Relaxed crystal structures

Sr3LaFe2Ta2O12 (P1), relaxed in r2SCAN:
{"group": "P1", "cell": {"a": 5.633, "b": 5.626, "c": 7.997, "alpha": 90.12, "beta": 89.96, "gamma": 89.31}, "sites": [["Sr", "1a", 0, 0, 0], ["Sr", "1a", 0.0128, 0.9537, 0.5017], ["Sr", "1a", 0.5035, 0.4561, 0.5005], ["La", "1a", 0.5058, 0.5076, 0.0022], ["Fe", "1a", 0.0064, 0.478, 0.7503], ["Fe", "1a", 0.5044, 0.9778, 0.2513], ["Ta", "1a", 0.0064, 0.4757, 0.2537], ["Ta", "1a", 0.5036, 0.9787, 0.7482], ["O", "1a", 0.0757, 0.4689, 1.0062], ["O", "1a", 0.2198, 0.1969, 0.2778], ["O", "1a", 0.2279, 0.1945, 0.7237], ["O", "1a", 0.2922, 0.7011, 0.7242], ["O", "1a", 0.2799, 0.6894, 0.2772], ["O", "1a", 0.4477, 0.9601, 0.9955], ["O", "1a", 0.5655, 0.9863, 0.5068], ["O", "1a", 0.713, 0.2561, 0.789], ["O", "1a", 0.7264, 0.2673, 0.2123], ["O", "1a", 0.7759, 0.7533, 0.7847], ["O", "1a", 0.7833, 0.748, 0.2159], ["O", "1a", 0.9495, 0.4832, 0.4948]]}

Sr2FeTaO6 (P21/c), relaxed in r2SCAN:
{"group": "P2_1/n", "cell": {"a": 5.632, "b": 5.61, "c": 7.92, "beta": 90}, "sites": [["Sr", "4e", 0.9976, 0.0085, 0.2497], ["Fe", "2c", 0, 0.5, 0], ["Ta", "2b", 0.5, 0, 0], ["O", "4e", 0.0484, 0.4968, 0.2522], ["O", "4e", 0.7344, 0.2611, 0.0252], ["O", "4e", 0.2396, 0.2349, 0.9749]]}

SrFeSbO6 (P312), relaxed in r2SCAN:
{"group": "P312", "cell": {"a": 5.091, "c": 5.396}, "sites": [["Sr", "1a", 0, 0, 0], ["Fe", "1d", "1/3", "2/3", 0.5], ["Sb", "1f", "2/3", "1/3", 0.5], ["O", "6l", 0.3713, -0.0187, 0.6986]]}

SrCaFeTaO6 (P21), relaxed in r2SCAN:
{"group": "P2_1", "cell": {"a": 5.53, "b": 5.583, "c": 7.855, "beta": 89.94}, "sites": [["Sr", "2a", 0.7437, 0.025, 0.0001], ["Ca", "2a", 0.7564, 0.9573, 0.5018], ["Fe", "2a", 0.7484, 0.4962, 0.7456], ["Ta", "2a", 0.2526, -0.0028, 0.7446], ["O", "2a", 0.8079, 0.4909, 0.0044], ["O", "2a", 0.6693, 0.5224, 0.4991], ["O", "2a", 0.4631, 0.2815, 0.7791], ["O", "2a", 0.0408, 0.715, 0.7054], ["O", "2a", 0.9666, 0.2097, 0.7067], ["O", "2a", 0.5338, 0.7862, 0.778]]}
